Relaxed structures: Pnma Co2Si(100) on Fm-3m CeO2(111)

1 cell of Co2Si(100) on 2 of CeO2(111), with [010] along [10-1]; the film is strained by +4.8% and −4.9% in the plane and +0.3% along its normal. The learned potential PET-MAD placed the film on the substrate, for up to three pairs of terminations. DFT then relaxed up to 6 Å on each side of the interface, with the rest of the substrate held and the rest of the film rigid, and the same atoms of each slab alone.

The strained slab of Pnma Co2Si(100) alone (20 Co and 10 Si atoms), relaxed in r2SCAN+rVV10:
30
Lattice="3.8341 0 0 0 6.6408 0 0 0 24" pbc="T T F"
Co 1.904 1.014 6.493
Co 3.821 4.353 6.639
Si 3.821 6.53 7.137
Si 1.904 3.285 7.331
Co 3.821 2.096 7.596
Co 1.904 5.523 7.916
Co 1.904 1.266 8.749
Co 3.821 4.158 8.934
Co 3.821 6.511 9.537
Si 3.821 2.081 9.87
Si 1.904 5.407 10.161
Co 1.904 3.201 10.391
Co 1.904 0.847 11.079
Co 3.821 4.662 11.33
Co 3.819 2.314 12.081
Si 3.821 0.091 12.215
Si 1.904 3.41 12.648
Co 1.903 5.634 12.822
Co 1.904 1.286 13.496
Co 3.821 4.271 13.75
Si 3.82 2.142 14.426
Co 3.823 6.554 14.557
Co 1.903 3.222 15.052
Si 1.906 5.476 15.135
Co 1.905 0.95 16.015
Co 3.821 4.518 16.184
Co 3.825 2.246 16.611
Si 3.822 0.008 16.993
Si 1.908 3.298 17.286
Co 1.904 5.511 17.456

The interface (12 Ce, 20 Co, 24 O and 10 Si atoms), relaxed in r2SCAN+rVV10:
66
Lattice="3.8341 0 0 0 6.6408 0 0 0 43.2" pbc="T T F"
O 0.004 0.002 6.757
O 1.921 3.322 6.757
Ce 1.919 1.106 7.512
Ce 0.002 4.427 7.512
O 0.002 2.215 8.31
O 1.919 5.535 8.31
O 1.918 1.107 9.832
O 0.001 4.428 9.832
Ce 3.832 2.216 10.627
Ce 1.915 5.536 10.627
O 0 0 11.402
O 1.917 3.32 11.402
O 0 2.214 12.964
O 1.917 5.534 12.964
Ce 0 0 13.747
Ce 1.917 3.32 13.747
O 1.917 1.107 14.529
O 0 4.427 14.529
O 0 0 16.095
O 1.917 3.32 16.095
Ce 1.917 1.107 16.877
Ce 0 4.427 16.877
O 0 2.214 17.66
O 1.917 5.534 17.66
O 1.918 1.119 19.247
O 0.002 4.409 19.237
Ce 0.003 2.199 19.997
Ce 1.917 5.541 19.983
O 0 6.613 20.8
O 1.922 3.337 20.854
O 3.828 2.107 22.42
O 1.918 5.64 22.408
Ce 1.961 3.352 23.086
Ce 3.807 6.596 23.125
O 0.034 4.423 23.778
O 1.753 1.154 24.363
Co 0.609 4.09 25.525
Si 0.799 1.883 25.647
Co 2.76 0.78 26.073
Si 2.507 5.145 26.184
Co 2.469 3.007 26.915
Co 0.63 6.031 27.147
Co 0.528 1.661 27.921
Si 0.589 3.898 27.969
Si 2.465 0.539 28.381
Co 2.512 4.96 28.584
Co 2.465 2.633 29.302
Co 0.564 6.367 29.556
Co 0.558 4.046 30.252
Si 0.56 1.828 30.406
Si 2.479 5.147 30.848
Co 2.479 0.73 30.982
Co 2.481 3.066 31.707
Co 0.561 5.92 31.959
Co 0.565 1.631 32.644
Si 0.563 3.841 32.845
Si 2.482 0.498 33.171
Co 2.479 4.928 33.512
Co 2.482 2.564 34.099
Co 0.565 6.36 34.286
Co 0.563 3.969 35.106
Co 2.48 0.514 35.476
Si 0.565 1.745 35.629
Si 2.479 4.94 35.876
Co 2.481 2.77 36.383
Co 0.562 6.096 36.509

The strained slab of Pnma Co2Si(100) alone (20 Co and 10 Si atoms), relaxed in r2SCAN+rVV10:
30
Lattice="3.8341 0 0 0 6.6408 0 0 0 24" pbc="T T F"
Co 0.563 3.977 6.549
Si 0.563 1.77 6.705
Si 2.48 5.12 6.979
Co 2.48 0.716 7.343
Co 2.48 2.977 7.813
Co 0.563 6.036 8.012
Si 0.563 3.903 8.858
Co 0.563 1.659 8.952
Si 2.48 0.547 9.518
Co 2.48 4.962 9.46
Co 2.48 2.68 10.245
Co 0.563 6.335 10.502
Co 0.563 4.04 11.175
Si 0.563 1.824 11.361
Si 2.479 5.14 11.786
Co 2.48 0.723 11.92
Co 2.481 3.059 12.645
Co 0.561 5.912 12.897
Co 0.565 1.623 13.582
Si 0.563 3.833 13.783
Si 2.482 0.491 14.109
Co 2.479 4.921 14.45
Co 2.482 2.557 15.037
Co 0.565 6.353 15.224
Co 0.563 3.962 16.044
Co 2.481 0.507 16.413
Si 0.566 1.738 16.567
Si 2.48 4.933 16.814
Co 2.482 2.763 17.32
Co 0.562 6.089 17.447

The interface (12 Ce, 20 Co, 24 O and 10 Si atoms), relaxed in r2SCAN+rVV10:
66
Lattice="3.8341 0 0 0 6.6408 0 0 0 43.2" pbc="T T F"
O 0.004 0.002 6.565
O 1.921 3.322 6.565
Ce 1.919 1.106 7.32
Ce 0.002 4.427 7.32
O 0.002 2.215 8.118
O 1.919 5.535 8.118
O 1.918 1.107 9.639
O 0.001 4.428 9.639
Ce 3.832 2.216 10.435
Ce 1.915 5.536 10.435
O 0 0 11.209
O 1.917 3.32 11.209
O 0 2.214 12.772
O 1.917 5.534 12.772
Ce 0 0 13.555
Ce 1.917 3.32 13.555
O 1.917 1.107 14.337
O 0 4.427 14.337
O 0 0 15.902
O 1.917 3.32 15.902
Ce 1.917 1.107 16.685
Ce 0 4.427 16.685
O 0 2.214 17.468
O 1.917 5.534 17.468
O 1.913 1.101 19.045
O 3.83 4.426 19.037
Ce 3.83 2.211 19.811
Ce 1.911 5.527 19.803
O 1.912 3.324 20.611
O 3.825 6.623 20.623
O 0.005 2.205 22.155
O 1.894 5.524 22.188
Ce 1.87 3.312 22.927
Ce 0.008 6.617 22.914
O 1.994 1.136 23.774
O 3.738 4.396 23.854
Co 2.978 1.543 25.297
Co 3.31 3.986 25.673
Si 3.204 6.159 26.199
Si 1.343 2.985 26.371
Co 1.233 0.762 26.727
Co 1.341 5.108 27.227
Co 3.231 2.204 27.568
Si 3.237 4.3 28.348
Co 3.233 6.528 28.387
Si 1.315 1.005 28.932
Co 1.312 3.222 28.961
Co 1.32 5.511 29.692
Co 3.231 1.823 30
Co 3.232 4.124 30.664
Si 3.233 6.345 30.814
Si 1.315 3.026 31.27
Co 1.316 0.803 31.404
Co 1.316 5.132 32.083
Co 3.232 2.208 32.395
Si 3.233 4.33 33.133
Co 3.236 6.542 33.102
Si 1.318 1.032 33.624
Co 1.315 3.25 33.77
Co 1.318 5.567 34.458
Co 3.234 1.865 34.858
Co 3.233 4.172 35.359
Co 1.317 0.9 35.915
Si 3.235 6.351 35.929
Si 1.316 3.105 36.056
Co 1.317 5.256 36.678

The strained slab of Pnma Co2Si(100) alone (20 Co and 10 Si atoms), relaxed in r2SCAN+rVV10:
30
Lattice="3.8341 0 0 0 6.6408 0 0 0 25.6" pbc="T T F"
Co 3.209 2.005 7.146
Si 3.209 6.476 7.692
Si 1.292 3.054 7.973
Co 3.209 4.274 7.964
Co 1.292 0.86 8.436
Co 1.292 5.203 8.971
Co 3.209 2.23 9.389
Co 3.209 6.549 10.017
Si 3.209 4.337 10.236
Si 1.292 1.001 10.659
Co 1.292 3.212 10.732
Co 1.292 5.52 11.415
Co 3.209 1.785 11.759
Co 3.209 4.103 12.466
Si 3.209 6.32 12.573
Si 1.291 3.001 13.03
Co 1.292 0.777 13.164
Co 1.292 5.106 13.842
Co 3.208 2.183 14.154
Si 3.209 4.305 14.893
Co 3.212 6.517 14.861
Si 1.294 1.007 15.383
Co 1.291 3.225 15.529
Co 1.294 5.542 16.217
Co 3.21 1.84 16.617
Co 3.209 4.147 17.118
Co 1.293 0.875 17.674
Si 3.211 6.325 17.688
Si 1.292 3.08 17.815
Co 1.293 5.231 18.437
